Relaxed structures from a DFT study of interstitial H near the interface of amorphous SiO2 on amorphous InGaZnO4

They can include metastable forms and reference structures, such as a clean host or a free molecule. Learned potentials proposed many of the starting structures, and made any amorphous part.

A periodic cell (Ga40HIn40O300Si70Zn40, charge -1), relaxed in HSE06:
491
Lattice="11 11 0 -11 11 0 0 0 26.3236" pbc="T T T"
O -4.186 4.572 0.034
O 4.681 10.311 0.018
O -6.264 10.359 0.036
O 7.489 9.947 0.087
Si 9.163 10.065 0.081
O -3.414 9.99 0.211
Si -1.727 10.17 0.2
O -4.334 12.912 0.423
O 6.634 12.909 0.438
O 1.495 7.467 0.491
O 9.591 11.499 0.523
O -6.39 14.752 0.526
O 1.417 18.554 0.533
Zn 0.315 5.787 0.616
O 4.567 14.789 0.556
Zn 0.367 16.768 0.614
O 2.183 2.51 0.73
Ga 6.199 11.166 0.707
Zn -2.225 13.223 0.654
Zn 8.8 13.17 0.659
O 2.123 13.473 0.737
O 2.058 10.428 0.805
O -8.921 10.523 0.78
Ga -4.737 11.18 0.795
O -1.354 11.594 0.757
In 5.297 5.771 0.865
In -5.653 5.856 0.886
O -1.619 6.1 0.901
O -1.553 17.049 0.955
O 6.497 7.457 1.124
O -1.056 9.021 1.16
O -1.213 19.985 1.161
O -4.682 7.695 1.383
In -2.572 7.651 1.74
Ga 0.582 19.712 1.805
Ga 0.92 8.691 1.89
In -2.568 18.485 1.904
Zn 2.931 3.89 1.987
Zn 3.024 14.838 1.975
O -1.988 3.258 2.233
O 0.995 4.709 2.194
In -9.044 12.006 2.232
In 1.88 11.979 2.208
O -1.99 14.285 2.249
O 1.031 15.709 2.182
O -4.917 10.694 2.536
O 6.05 10.732 2.466
Zn -5.878 8.903 2.583
O 4.309 5.371 2.67
O -7.781 8.307 2.682
Zn 4.635 9.336 2.72
O 4.392 16.34 2.69
O 2.762 8.432 2.808
Ga -0.31 3.537 2.873
Ga -0.318 14.584 2.89
O 0.071 7.434 3.075
O 0.751 10.205 3.131
O -0.061 18.41 3.058
O 0.856 21.027 3.098
O 0.325 1.854 3.17
O -5.037 13.752 3.227
O 6.002 13.761 3.203
O 3.509 10.907 3.327
O 0.428 12.981 3.324
O -7.534 11.008 3.355
O 3.109 13.5 3.442
Zn 7.865 13.424 3.491
Zn -3.156 13.476 3.522
O -7.97 13.624 3.481
O -2.807 8.499 3.628
Zn 3.682 6.962 3.75
O 8.135 8.499 3.661
Ga -8.498 9.544 3.842
Zn 7.42 10.27 3.847
Ga 5.615 15.445 3.8
Ga -5.46 15.451 3.779
Zn 3.819 17.874 3.839
Zn 0.844 5.846 3.913
Zn -3.505 10.262 3.897
O -3.988 16.57 3.91
Zn 0.833 16.873 3.893
O -3.922 5.536 3.953
In 5.027 12.148 4.028
Ga 2.26 9.794 4.131
In -5.937 12.068 4.051
O 5.149 8.18 4.288
O -2.424 11.831 4.265
O 8.567 11.789 4.258
O -5.726 8.105 4.446
O -0.56 4.432 4.537
O -0.613 15.503 4.524
In -0.325 0.595 4.686
In -1.001 8.114 4.701
In -0.351 11.587 4.663
In -1.038 19.138 4.748
Zn -4.055 7.306 4.946
Zn 6.833 7.351 4.897
O 2.443 17.101 4.926
O 2.457 6.106 4.955
Ga -8.401 13.22 5.21
Ga 2.556 13.174 5.178
O -4.745 10.849 5.328
O 6.174 10.848 5.273
In -2.507 4.858 5.358
O 1.735 11.53 5.401
In -2.571 15.915 5.367
O -9.356 11.707 5.489
O -6.207 15.549 5.461
O 4.78 15.535 5.455
O -8.42 9.015 5.585
O -3.668 14.138 5.6
O 7.31 14.13 5.607
O 2.653 8.998 5.702
O -0.515 9.801 5.694
O -0.556 20.828 5.709
O -2.318 6.884 5.817
O -2.389 17.921 5.819
O -6.711 12.838 5.911
O 4.246 12.829 5.906
Zn -5.837 9.27 6.039
Zn 5.062 9.289 5.987
O 0.233 7.002 6.086
O 0.211 18.008 6.076
O -0.93 1.851 6.321
Ga 3.205 4.978 6.314
O -0.871 12.831 6.326
O 1.882 14.534 6.272
Zn -0.116 14.628 6.346
Ga 3.171 15.95 6.296
Zn -0.081 3.606 6.401
O 1.922 3.567 6.358
In -3.047 12.216 6.382
In 7.933 12.212 6.361
Ga 1.929 7.507 6.517
Ga 1.922 18.533 6.467
Ga -5.322 14.499 6.747
Ga 5.678 14.514 6.752
O 6.247 7.931 6.975
O -4.675 7.926 7.062
In -8.988 10.488 7.156
O -1.527 4.754 7.302
In 2.029 10.47 7.253
O -1.53 15.771 7.287
O 3.015 17.38 7.42
O 3.07 6.395 7.457
Ga -0.963 6.605 7.47
O -6.74 10.121 7.547
O 8.159 10.519 7.531
Ga -0.967 17.614 7.478
Zn -0.921 9.79 7.583
O 4.262 10.135 7.578
O -2.786 10.529 7.565
O -4.845 12.816 7.612
O 6.136 12.826 7.611
Zn -0.962 20.813 7.6
O -4.395 4.886 7.703
Ga -6.474 11.943 7.663
Ga 4.515 11.959 7.655
O -4.384 15.901 7.672
Ga 7.535 8.832 7.915
O -6.953 14.874 7.91
O 4.002 14.876 7.901
Ga -3.412 8.851 7.984
O 1.63 19.625 8.118
O 1.608 8.605 8.171
O -8.229 12.229 8.212
O 2.756 12.244 8.194
O -1.771 19.104 8.246
Zn -0.637 1.619 8.344
O -1.727 8.098 8.271
Ga 2.408 3.003 8.415
Zn -5.243 6.61 8.435
Zn 5.688 6.608 8.392
O -10.662 10.956 8.419
O 0.34 10.955 8.447
Zn -0.623 12.629 8.351
O -2.491 13.225 8.463
O 8.492 13.207 8.481
Ga 2.401 14.005 8.456
Ga -3.012 4.011 8.611
Ga -3.013 15.025 8.599
O 0.564 3.222 8.744
O 0.403 6.127 8.749
O 0.57 14.242 8.751
O 0.383 17.157 8.764
In 2.3 6.963 9.402
Ga -4.16 12.476 9.403
Ga 6.832 12.464 9.406
In 2.311 17.974 9.362
O -6.631 7.631 9.501
O 4.36 7.64 9.52
Ga -0.204 4.665 9.643
O 6.854 9.085 9.623
Ga -0.205 15.681 9.647
O -4.123 9.108 9.674
In -6.229 9.605 9.724
In 4.765 9.615 9.73
O -5.941 11.69 9.673
O 5.046 11.702 9.687
Zn -6.159 15.074 9.827
Zn 4.837 15.071 9.822
O -2.037 4.889 9.932
O -4.359 14.297 9.929
O 6.63 14.288 9.938
O -2.038 15.89 9.927
Zn 0.945 20.65 9.94
Zn 0.931 9.649 9.989
O -7.879 14.021 10.232
O 3.127 14.011 10.254
O -4.688 6.127 10.441
O -4.709 17.114 10.431
O 3.497 5.558 10.572
O 3.505 16.554 10.556
O -8.13 10.115 10.744
O 2.866 10.123 10.761
O 10.314 10.341 10.82
In -2.628 9.72 10.945
In 8.363 9.666 10.902
O -0.674 10.368 10.869
O -3.323 11.735 10.861
O 7.669 11.704 10.864
In -7.851 12.118 10.96
In 3.169 12.12 11.013
O 1.387 7.997 11.088
O 1.397 18.995 11.056
Ga -3.046 5.836 11.222
Ga -3.063 16.835 11.206
O 0.54 4.969 11.312
Ga -6.213 6.727 11.31
Ga 4.783 6.73 11.318
O 0.54 15.974 11.317
O -1.224 2.503 11.427
Zn 2.372 4.274 11.51
O -1.215 13.513 11.457
Zn 2.377 15.288 11.516
O -2.004 7.267 11.689
O -2.02 18.272 11.66
Ga -0.407 0.888 11.817
In -3.244 13.669 11.812
In 7.749 13.66 11.803
Ga -0.394 11.908 11.875
O 1.291 1.573 11.968
O -6.232 8.484 12.045
O 1.305 12.593 12.005
O 4.751 8.478 12.079
In 0.139 6.902 12.346
In 0.141 17.91 12.318
O -5.262 13.526 12.354
O 5.735 13.502 12.363
Zn -0.419 3.829 12.604
O -3.386 4.631 12.577
Zn -0.421 14.852 12.625
O -3.382 15.643 12.579
In -8.294 8.92 12.706
In 2.7 8.915 12.733
O 7.572 9.464 12.81
O -3.401 9.486 12.851
O -7.378 12.146 13.035
O 4.576 5.707 13.077
O 3.628 12.14 13.082
O 4.582 16.711 13.07
O 2.463 4.168 13.446
O 2.199 6.857 13.377
O -1.058 11.045 13.432
O 9.942 11.034 13.38
O 2.209 17.867 13.365
Ga -5.224 9.193 13.509
Ga 5.757 9.197 13.538
Si -5.872 12.549 13.523
O 2.471 15.182 13.452
Zn -2.489 18.883 13.532
O -0.746 5.484 13.644
Zn -2.475 7.885 13.55
O -5.061 11.142 13.633
Si 5.139 12.541 13.553
O -0.583 8.38 13.707
O 5.946 11.131 13.665
Zn 7.924 11.203 13.683
O -0.739 16.512 13.656
O -0.594 19.374 13.662
O -9.628 10.113 13.753
O 1.378 10.123 13.769
Zn -3.085 11.214 13.777
Si 3.123 5.618 13.887
In -5.027 15.228 13.891
In 5.976 15.225 13.888
Si 3.133 16.633 13.889
In 1.925 2.051 13.976
O -2.754 13.107 14.017
In 1.935 13.08 14.004
O 8.246 13.089 13.99
O -0.121 2.673 14.133
Si -0.168 20.861 14.122
Si -0.155 9.871 14.16
O -0.119 13.694 14.153
O -4.334 7.76 14.408
O 6.662 7.778 14.427
O -6.883 9.209 14.489
O 4.088 9.249 14.526
O -5.877 13.541 14.77
O 5.145 13.545 14.789
Si -1.512 2.526 14.959
Si -1.51 13.555 14.979
Si -1.232 5.436 15.182
Si -1.227 16.464 15.195
O -2.34 6.622 15.4
O -2.339 17.647 15.415
O -1.883 4.002 15.53
O -4.642 5.305 15.523
O 3.41 5.643 15.477
O -1.885 15.033 15.54
O -4.632 16.311 15.521
O 3.421 16.656 15.48
Si -3.985 6.726 15.622
Si -3.987 17.737 15.635
O -0.637 10.021 15.719
O -0.696 20.985 15.665
Si -6.895 9.69 16.047
O -8.884 13 15.951
O 2.134 13.034 15.974
O 0.037 5.702 16.124
Si 4.063 9.729 16.088
O 0.038 16.711 16.149
O -1.264 1.507 16.181
O -1.257 12.551 16.214
O -5.585 10.611 16.252
O 5.37 10.652 16.296
O -8.21 10.513 16.439
O 2.751 10.544 16.533
O -3.094 10.793 16.494
O 7.878 10.787 16.541
Si 9.492 10.979 16.644
Si -1.486 11.017 16.662
Si 3.572 5.135 17.01
Si 3.595 16.144 17.012
O -4.32 7.392 17.051
O 6.657 7.392 17.064
O -6.735 8.471 17.076
O 4.24 8.489 17.091
Si -8.486 11.979 17.097
O -6.622 14.759 17.068
O 4.387 14.762 17.076
Si 2.477 12.033 17.155
Si -4.489 11.21 17.252
Si 6.489 11.226 17.286
O -4.676 12.812 17.403
O 6.301 12.823 17.458
O 2.072 4.984 17.623
Si 0.558 5.546 17.629
O 2.098 15.994 17.633
Si 0.581 16.541 17.646
O 4.434 6.138 17.95
Si -5.713 7.511 17.872
Si 5.257 7.516 17.874
Si -6.035 13.548 17.931
O -7.181 12.413 17.97
O 3.777 12.457 18.044
Si 4.948 13.571 17.983
O 4.462 17.135 17.959
O 9.978 10.699 18.147
O -1.067 10.782 18.19
O -9.65 11.813 18.191
O 1.259 11.974 18.214
O 0.534 7.034 18.27
O 0.549 18.025 18.297
O -0.449 4.601 18.479
O -0.395 15.564 18.498
O -4.582 10.558 18.727
O 6.401 10.566 18.759
Si -0.02 0.665 18.982
O -0.812 2.058 19.07
Si -0.078 11.737 19.052
O -5.26 8.096 19.316
O 5.706 8.102 19.324
O -0.925 13.095 19.298
O -5.671 14.118 19.411
O 5.315 14.165 19.45
O 2.538 8.115 19.63
O 2.57 19.118 19.644
Si -0.665 3.536 19.673
Si 1.088 7.398 19.729
Si 1.118 18.41 19.744
Si -0.652 14.603 19.77
Si -5.151 9.615 19.905
Si 5.799 9.623 19.912
O 4.271 9.968 20.339
O 3.073 4.05 20.359
O -6.675 9.948 20.364
O -10.715 11.057 20.437
O 0.098 8.416 20.496
O 0.282 11.052 20.454
O 3.116 15.104 20.504
O 0.125 19.431 20.505
O 0.637 3.495 20.624
O 1.265 6.033 20.556
Si -6.355 14.901 20.63
O 1.271 17.057 20.597
O -1.921 3.824 20.657
O 0.656 14.534 20.701
Si 4.697 14.907 20.729
O -1.88 15.156 20.695
O 5.191 5.415 20.827
Si -7.697 8.829 20.91
Si 3.262 8.838 20.889
O 5.281 16.398 20.974
Si 1.724 4.577 21.05
Si 1.742 15.621 21.132
O -4.263 9.795 21.23
Si 0.537 9.736 21.338
O 6.656 9.799 21.26
Si 0.574 20.757 21.332
O -8.864 9.589 21.739
O 2.103 9.571 21.742
H 9.231 12.528 21.655
O -6.991 7.663 21.792
O 4.012 7.69 21.762
Si -2.019 2.922 22.031
O 4.926 14.009 22.049
O -6.117 14.111 22.015
Si 4.964 6.424 22.066
Si -6.008 6.432 22.183
Si -2.208 15.002 22.27
O 6.449 6.936 22.404
O -3.532 14.128 22.489
O 1.906 4.692 22.639
O -4.601 7.018 22.639
O 7.484 13.995 22.642
O -0.292 9.864 22.687
Si -4.312 10.456 22.73
O -4.993 11.921 22.67
O 1.828 15.766 22.73
O -0.263 20.88 22.689
Si 6.645 10.354 22.797
O -2.145 19.059 22.848
O 5.958 11.81 22.926
Si -4.953 13.489 22.934
Si 6.044 13.415 23.044
O -0.908 14.409 23.02
O -2.463 16.442 23.037
O -0.848 3.371 23.055
O -2.279 8.203 23.126
O -2.758 10.755 23.124
O 8.217 10.59 23.156
Si -3.19 17.901 23.221
O 4.323 5.585 23.321
Si 9.368 9.501 23.41
O 4.269 16.585 23.397
Si -1.653 9.64 23.49
O -2.518 5.6 23.555
Si -3.269 6.995 23.551
O 5.967 9.316 23.802
O -5.074 9.568 23.803
Si 2.861 5.069 23.863
Si 2.82 16.091 23.945
O -5.245 13.854 24.489
Si -0.448 3.385 24.617
O 2.281 6.375 24.642
O 5.686 13.88 24.557
Si -0.504 14.419 24.592
O 2.916 3.725 24.776
O 2.854 14.711 24.812
O 2.241 17.366 24.789
O -3.483 17.941 24.823
O 0.723 2.285 24.854
O 0.654 13.331 24.857
O -1.247 9.792 25.036
O -1.338 20.453 24.992
O -3.715 7.187 25.13
O -8.208 9.119 25.098
O 2.758 9.088 25.057
O 2.905 11.918 25.105
O -7.989 11.962 25.093
O -0.176 15.909 25.189
O -0.052 4.824 25.259
O -1.935 14.154 25.338
Si 2.231 2.382 25.436
O -1.869 3.097 25.377
Si 2.173 13.36 25.443
In -2.344 5.205 25.533
In 6.056 8.441 25.606
In -5.082 8.631 25.599
In -2.356 16.27 25.588
Si 2.665 7.569 25.66
Si 2.648 18.619 25.744
Si -7.878 10.532 25.89
Si 3.081 10.475 25.875
O 4.22 7.254 26.128
Si -5.091 14.207 26.055
Si 5.882 14.234 26.117
O -6.802 7.29 26.178
O -4.176 15.558 26.269
